Relaxed surfaces of TlCd2BO5 (P2/m)

Miller indices refer to the conventional cell with roughly a = 11.4 Å, b = 3.4 Å, c = 6.0 Å, beta = 94.5°. A slab's termination, or an adsorbate's site, needn't be the most stable one. Unless it was free, the lattice is the bulk crystal's, which may come from another functional.

A (011) slab (8 B, 16 Cd, 40 O and 8 Tl atoms), relaxed in r2SCAN with the first 23 atoms held:
72
Lattice="6.8746 0 0 -0.719 11.3755 0 0 0 26.1851" pbc="T T F"
O 2.883 3.205 11.365
Cd 3.139 5.474 11.593
Cd -0.657 11.162 11.593
Tl 2.78 11.162 11.593
O 3.396 7.744 11.821
O 0.976 5.852 12.334
B 4.449 8.393 12.446
Cd 1.053 8.037 12.456
O 4.481 9.779 12.514
O 1.032 10.142 12.521
O 5.515 7.698 13.029
O 5.951 3.144 13.114
Tl 5.733 5.421 13.071
O 3.559 0.7 13.622
O 0.11 1.063 13.629
B 0.142 2.45 13.697
Cd 3.539 2.805 13.686
O 3.615 4.99 13.809
O 1.195 3.098 14.322
Cd 1.452 5.368 14.55
Tl 1.092 11.055 14.55
Cd 4.529 11.055 14.55
O 1.708 7.637 14.778
O -0.016 0.901 7.734
O 3.436 1.123 7.724
O 2.381 3.263 7.709
B 3.457 2.488 7.933
Cd 0.199 3.023 7.935
O 6.53 5.091 8.065
O 4.614 3.087 8.418
Cd 4.495 5.362 8.624
Cd 0.998 11.37 8.642
Tl 4.471 11.361 8.605
O 5.13 7.805 9.051
O 2.65 6.027 9.45
O 2.771 10.245 9.39
B 6.194 8.516 9.509
O 6.195 9.921 9.481
Cd 2.943 8.142 9.598
Tl 0.506 5.615 9.967
O 0.452 7.912 10.057
O 0.718 3.236 10.285
O 5.216 0.795 10.719
O 1.808 1.156 10.69
B 1.816 2.559 10.783
Cd 5.298 2.919 10.8
O 5.282 5.102 10.905
O 6.177 5.737 15.266
Cd 6.224 7.922 15.348
B 2.774 8.29 15.355
O 2.793 9.687 15.439
O -0.622 10.041 15.428
O 3.866 7.609 15.875
Tl 4.06 5.252 16.046
O 4.123 2.956 16.078
Cd 1.627 2.687 16.53
O 5.261 0.935 16.632
B 5.251 2.334 16.627
O 1.832 0.588 16.777
O 1.924 4.819 16.809
O 6.311 3.045 17.121
Cd -0.119 5.303 17.508
Cd 2.889 10.823 17.492
Tl -0.574 10.855 17.537
O -0.01 7.566 17.77
O 4.673 5.696 18.123
Cd 4.448 7.89 18.152
B 1.139 8.201 18.234
O 1.176 9.581 18.279
O 4.643 9.998 18.454
O 2.25 7.5 18.626
Tl 2.626 5.202 19.203

A (001) slab (8 B, 16 Cd, 40 O and 8 Tl atoms), relaxed in r2SCAN with the first 28 atoms held:
72
Lattice="6.8127 0 0 0 11.3982 0 0 0 26.3112" pbc="T T F"
O 1.703 10.924 11.287
O 5.11 10.924 11.287
Cd 1.703 8.822 11.417
Cd 5.11 8.822 11.417
O 1.703 6.646 11.664
O 5.11 6.646 11.664
B 0 3.303 11.895
B 3.406 3.303 11.895
O 0 1.921 12.033
O 3.406 1.921 12.033
O 0 4.063 13.07
O 3.406 4.063 13.07
Cd 1.703 0.65 13.156
Cd 5.11 0.65 13.156
Tl 0 6.35 13.156
Tl 3.406 6.35 13.156
O 0 8.636 13.241
O 3.406 8.636 13.241
O 0 10.778 14.278
O 3.406 10.778 14.278
B 0 9.396 14.416
B 3.406 9.396 14.416
O 1.703 6.053 14.647
O 5.11 6.053 14.647
Cd 1.703 3.877 14.894
Cd 5.11 3.877 14.894
O 1.703 1.775 15.024
O 5.11 1.775 15.024
O 6.34 8.359 7.311
Cd 1.707 10.834 7.507
Tl 0.788 6.788 7.599
O 2.348 8.501 7.643
O 1.959 5.349 8.426
O 6.636 10.403 8.411
B 6.554 9.045 8.518
O 3.516 10.307 8.534
O 5.49 5.531 8.619
B 3.135 8.978 8.658
O 1.692 1.286 8.835
O 5.099 1.508 9.112
Cd 5.217 3.532 9.06
Cd 1.771 3.355 9.222
O 6.775 8.372 9.708
Cd 3.644 6.131 9.78
O 3.431 8.298 9.822
Tl 3.446 0.494 10.146
Tl 6.771 0.495 10.145
Cd 0.032 6.074 10.262
O 3.417 3.908 10.642
O 0.107 3.867 10.651
O 0.011 8.791 15.669
O 3.513 8.832 15.66
Cd 3.439 6.625 16.05
Tl 0.04 0.807 16.165
Tl 3.364 0.806 16.166
O 0.025 4.401 16.489
Cd 0.237 6.568 16.531
O 3.369 4.327 16.603
Cd 5.177 9.344 17.089
O 1.692 11.191 17.199
Cd 1.81 9.167 17.251
O 5.098 0.015 17.476
B 6.542 3.721 17.653
O 2.084 7.168 17.692
O 0.11 2.392 17.777
B 3.148 3.654 17.793
O 3.229 2.296 17.9
O 5.366 7.35 17.886
O 5.754 4.198 18.668
Tl 4.194 5.911 18.713
Cd 5.114 1.865 18.804
O 2.934 4.34 19

A (011) slab (8 B, 16 Cd, 40 O and 8 Tl atoms), relaxed in r2SCAN with the first 28 atoms held:
72
Lattice="6.8746 0 0 -0.719 11.3755 0 0 0 25.719" pbc="T T F"
O 5.247 0.807 10.75
O 1.798 1.17 10.757
B 1.83 2.556 10.825
Cd 5.226 2.911 10.814
O 5.303 5.097 10.937
O 2.883 3.205 11.449
Cd 3.139 5.474 11.678
Cd -0.657 11.162 11.678
Tl 2.78 11.162 11.678
O 3.396 7.744 11.906
O 0.976 5.852 12.418
Cd 1.053 8.037 12.541
B 4.449 8.393 12.53
O 4.481 9.779 12.599
O 1.032 10.142 12.605
O 5.515 7.698 13.114
O 5.951 3.144 13.198
Tl 5.733 5.421 13.156
O 3.559 0.7 13.707
O 0.11 1.063 13.713
B 0.142 2.45 13.782
Cd 3.539 2.805 13.771
O 3.615 4.99 13.894
O 1.195 3.098 14.406
Cd 1.452 5.368 14.635
Tl 1.092 11.055 14.635
Cd 4.529 11.055 14.635
O 1.708 7.637 14.863
O 3.6 6.358 6.681
Tl 1.909 5.522 7.234
O 2.376 3.288 7.647
O -0.01 0.719 7.727
O 0.037 5.052 7.941
O 3.482 1.231 8.004
B 3.514 2.619 8.024
Cd 0.167 2.823 8.056
Cd 4.741 5.589 8.37
O 4.668 3.279 8.471
Cd 1.032 11.347 8.711
Tl 4.471 11.291 8.669
O 5.211 7.742 9.178
O 2.557 5.954 9.536
O 2.777 10.199 9.518
Cd 3.022 8.073 9.617
B 6.229 8.498 9.677
O 6.201 9.894 9.684
Tl 0.452 5.607 10.166
O 0.489 7.889 10.234
O 0.734 3.24 10.316
Cd 6.163 7.959 15.298
O 6.153 5.785 15.368
B 2.733 8.306 15.473
O 2.727 9.713 15.598
O -0.605 10.083 15.607
O 3.829 7.666 16.032
O 4.135 2.944 16.236
Tl 4.043 5.275 16.227
Cd 1.743 2.684 16.592
O 5.221 0.887 16.723
B 5.265 2.302 16.727
O 1.928 4.84 16.821
O 1.894 0.555 17.16
O 6.386 2.921 17.186
Cd -0.061 5.183 17.528
Cd 2.988 10.79 17.597
Tl -0.64 11.077 17.64
O 0.149 7.787 17.794
O 4.882 5.819 18.181
Cd 4.568 7.895 18.231
B 1.232 8.246 18.236
O 4.782 10.012 18.603
O 2.294 8.761 18.675

A (111) slab (8 B, 16 Cd, 40 O and 8 Tl atoms), relaxed in r2SCAN with the first 30 atoms held:
72
Lattice="6.8746 0 0 0.9689 11.8568 0 0 0 24.9729" pbc="T T F"
B 1.83 1.213 10.546
Cd 5.226 1.56 10.624
Tl 0.546 4.247 10.681
Cd 2.74 6.934 10.738
Cd 1.03 10.175 10.681
Tl 4.468 10.175 10.681
B 6.137 7.281 10.816
O 7.202 6.463 11.208
O 6.169 8.606 11.228
O 2.883 1.686 11.312
O 5.303 3.645 11.288
O 2.72 8.956 11.325
Cd 3.139 3.827 12.099
O 0.976 4.008 12.911
O 3.396 5.968 12.886
O 4.528 10.554 12.874
O 5.951 1.19 12.991
O 1.079 10.904 12.971
B 0.142 0.373 13.383
Cd 3.539 0.719 13.461
Tl 5.733 3.406 13.518
Tl 2.78 9.335 13.518
Cd 6.217 9.335 13.518
Cd 1.053 6.093 13.574
B 4.449 6.44 13.653
O 5.515 5.622 14.044
O 1.195 0.845 14.149
O 3.615 2.805 14.125
O 4.481 7.766 14.065
O 1.032 8.116 14.162
O 6.867 0.309 7.142
O 3.875 5.704 7.33
O 3.464 0.69 7.452
O 6.859 7.614 7.558
O 2.475 2.832 7.697
Tl 6.156 11.127 7.841
B 3.555 2.015 7.858
Cd 0.295 2.28 7.876
Tl 1.923 5.311 7.855
Cd 4.689 7.633 7.94
Cd 2.729 11.124 7.86
B 1.006 8.243 8.163
O 4.487 9.801 8.301
O 6.983 4.426 8.427
O 1.023 9.618 8.421
O 4.741 2.445 8.472
O 2.129 7.533 8.571
Cd 4.732 4.613 9.058
O 5.075 6.782 10.093
O 6.173 11.374 10.125
O 2.78 11.736 10.144
O 0.731 1.992 10.219
O 2.613 4.835 10.157
Cd 1.473 3.045 14.89
O 1.558 5.125 15.809
O 6.14 9.976 15.827
O 4.273 0.331 15.945
O 6.135 3.255 15.923
O 2.801 9.635 15.895
Cd 2.918 11.713 16.112
Cd 6.059 5.44 16.318
Cd 4.518 8.304 16.332
B 6.258 11.28 16.261
Tl 4.009 2.651 16.395
B 2.685 5.63 16.442
Tl 1.057 8.422 16.38
O 3.811 4.851 16.715
O 2.767 6.953 16.802
O 2.015 1.9 16.889
O 7.378 11.633 16.989
O 6.287 7.374 17.163
Cd 6.808 1.8 17.368

A (110) slab (8 B, 16 Cd, 40 O and 8 Tl atoms), relaxed in r2SCAN with the first 27 atoms held:
72
Lattice="5.9713 0 0 -0.8277 11.8674 0 0 0 27.336" pbc="T T F"
O 2.823 2.288 11.442
O 5.262 2.286 11.441
O 4.103 9.456 11.812
Tl 2.572 4.467 12.095
Cd 5.557 4.467 12.095
Cd 2.158 10.401 12.095
O 0.213 11.345 12.378
O -0.119 6.648 12.748
O 2.321 6.646 12.747
B 1.093 7.29 12.94
Cd 1.017 1.495 12.982
O 1.131 8.62 13.339
O 1.106 3.591 13.61
Tl 5.144 9.912 13.726
O 4.038 4.366 13.842
O 3.185 11.204 14.113
B 4.05 0.666 14.512
Cd 4.126 6.462 14.47
O 2.823 1.311 14.705
O 5.262 1.309 14.704
O 4.103 8.479 15.075
Tl 2.572 3.489 15.358
Cd 5.557 3.489 15.358
Cd 2.158 9.423 15.358
O 0.213 10.368 15.641
O -0.119 5.67 16.011
O 2.321 5.668 16.01
Tl 5.851 0.165 6.982
O 3.931 6.367 7.564
O 4.022 1.374 7.797
B 4.016 2.714 8.118
Cd 3.942 8.369 8.204
O 2.759 3.277 8.299
O 5.198 3.394 8.272
O 3.976 10.414 8.459
Tl 2.573 5.403 8.864
Cd 5.519 5.492 8.861
Cd 2.187 11.578 8.933
O 1.003 0.414 9.061
Cd 0.921 2.493 9.542
O -0.167 7.661 9.482
O 2.235 7.61 9.588
B 1.038 8.3 9.712
O 1.092 9.638 10.055
O 1.089 4.614 10.286
Tl 5.125 10.892 10.42
O 4.032 5.349 10.655
O 4.021 0.308 10.909
B 4.049 1.657 11.273
Cd 4.092 7.421 11.313
Cd 1.08 0.521 16.138
B 1.1 6.307 16.146
O 1.112 7.667 16.431
O 1.131 2.593 16.792
Tl 5.164 8.886 17.052
O 4.086 3.359 17.196
O 3.189 10.166 17.416
B 3.263 11.505 17.74
O 5.319 0.242 17.927
O 2.924 0.365 17.877
Cd 4.416 5.488 18.049
O 3.985 7.528 18.237
Cd 5.574 2.371 18.533
Cd 2.097 8.273 18.511
Tl 2.569 2.567 18.606
O 0.382 9.432 18.837
O 0.112 4.424 19.136
O 2.535 4.669 19.24
B 1.261 5.188 19.202
O 1.013 6.517 19.186
Cd 0.38 11.424 19.243
O 1.167 1.565 19.849

A (111) slab (16 B, 32 Cd, 80 O and 16 Tl atoms), relaxed in r2SCAN:
144
Lattice="11.8963 0 0 -1.1198 13.7035 0 0 0 25.7473" pbc="T T F"
Cd 5.778 1.276 7.703
O 0.195 -0.001 7.812
O -0.198 6.871 7.906
O 7.838 0.961 7.96
O 4.907 10.07 8.113
O 5.535 3.377 8.171
O 0.483 3.452 8.167
O 6.879 7.179 8.248
O -0.222 10.317 8.209
O 1.835 11.457 8.297
O 2.603 4.517 8.514
Tl 4.072 11.91 8.518
Tl 11.046 1.628 8.586
B 1.789 3.416 8.605
Tl 10.502 8.459 8.606
B 1.119 10.308 8.565
Cd 10.057 11.885 8.595
Cd 1.047 13.576 8.601
Cd 10.854 5.059 8.665
Tl 5.039 5.428 8.677
Cd 1.767 6.6 8.67
Cd 6.854 9.334 8.67
O 4.365 0.181 8.81
B 7.087 13.579 8.771
Cd 7.627 3.095 9.025
B 7.732 6.392 8.958
O 8.917 9.98 8.977
O 9.726 3.25 9.097
O 2.258 2.232 9.213
O 9.073 6.625 9.179
O 3.847 7.068 9.208
O 1.669 9.198 9.196
O 6.187 12.644 9.2
O 8.418 13.502 9.154
O 7.166 5.237 9.516
Cd 3.828 9.249 9.859
Cd 4.256 2.74 9.993
O 6.545 2.279 10.836
O 6.024 9.154 10.841
O 3.842 11.597 10.833
O 10.767 11.924 10.849
O 11.272 1.615 10.871
O 10.685 8.496 10.861
O 0.921 13.142 10.894
O 4.54 4.691 11.006
O 11.391 5.046 10.97
O 1.522 6.244 11.029
Cd 0.857 8.58 11.337
Tl 9.281 10.082 11.339
Cd 5.979 11.573 11.323
B 0.2 11.995 11.251
Cd 1.412 1.743 11.447
B 0.819 5.098 11.4
Cd 9.071 13.52 11.441
Tl 3.176 13.605 11.393
Tl 10.02 3.244 11.5
Cd 9.674 6.649 11.486
Tl 3.731 6.678 11.501
B 7.166 1.317 11.617
B 6.608 8.168 11.621
Cd 6.593 4.642 11.751
O 6.465 0.189 12.04
O 8.495 1.441 11.995
O 3.554 1.844 12.011
O 7.951 8.253 11.973
O 2.967 8.718 11.967
O 0.777 10.978 11.981
O 7.986 11.705 11.977
O 1.369 4.068 12.129
O 8.67 4.811 12.147
O 5.909 7.053 12.064
Cd 2.947 10.888 12.782
Cd 3.513 4.032 12.965
O 9.686 10.11 13.6
O 5.09 10.853 13.619
O 1.114 1.028 13.707
O 0.551 7.868 13.684
O 2.906 13.076 13.736
O 10.37 3.216 13.77
O 5.683 3.943 13.766
O 3.493 6.203 13.781
O 10.405 6.668 13.775
O 9.86 13.479 13.752
Cd -0.133 10.278 13.997
B -0.149 6.752 14.127
B -0.707 13.604 14.131
Tl 2.729 8.242 14.247
Tl 8.336 11.677 14.247
Cd 9.285 1.401 14.307
Cd 8.682 8.271 14.261
B 5.641 9.823 14.347
Cd 5.048 13.177 14.3
Tl 3.284 1.316 14.355
Cd 0.481 3.348 14.425
Tl 9.074 4.839 14.409
Cd 5.602 6.34 14.411
B 6.26 2.926 14.496
O 4.938 8.676 14.719
O 1.919 10.23 14.742
O 6.965 9.874 14.777
O 5.538 1.779 14.854
O 7.589 2.996 14.899
O 2.618 3.323 14.915
O 0.436 5.767 14.906
O 7.671 6.424 14.886
O -0.085 12.642 14.912
O 7.084 13.305 14.876
Cd 2.204 12.18 15.754
Cd 2.632 5.672 15.888
O -0.706 9.683 16.231
O 0.272 2.276 16.547
O 2.612 7.852 16.539
O 4.202 12.689 16.534
O 9.938 1.419 16.593
O 4.791 5.723 16.551
O 9.283 8.295 16.568
O 8.629 11.671 16.651
Cd 10.729 11.825 16.722
O 9.439 4.94 16.771
B 10.624 8.528 16.789
O 3.214 1.036 16.938
B 11.269 1.341 16.976
Cd 5.412 1.344 17.146
Cd -0.395 5.586 17.078
Tl 7.854 6.461 17.142
Cd 4.692 8.32 17.077
Tl 1.421 9.493 17.07
Cd 7.502 9.862 17.083
B 4.671 11.504 17.142
Tl 2.387 3.01 17.229
Cd 8.298 3.036 17.152
B 5.341 4.613 17.183
O 3.857 10.403 17.233
Tl 7.31 13.293 17.161
O 4.625 3.464 17.45
O 6.682 4.604 17.539
O -0.419 7.742 17.499
O 1.552 4.85 17.634
O 0.924 11.543 17.576
O 5.976 11.468 17.58
O 11.638 0.256 17.788
O 6.657 8.05 17.842
O 7.385 1.218 17.935
Cd 0.682 13.644 18.044
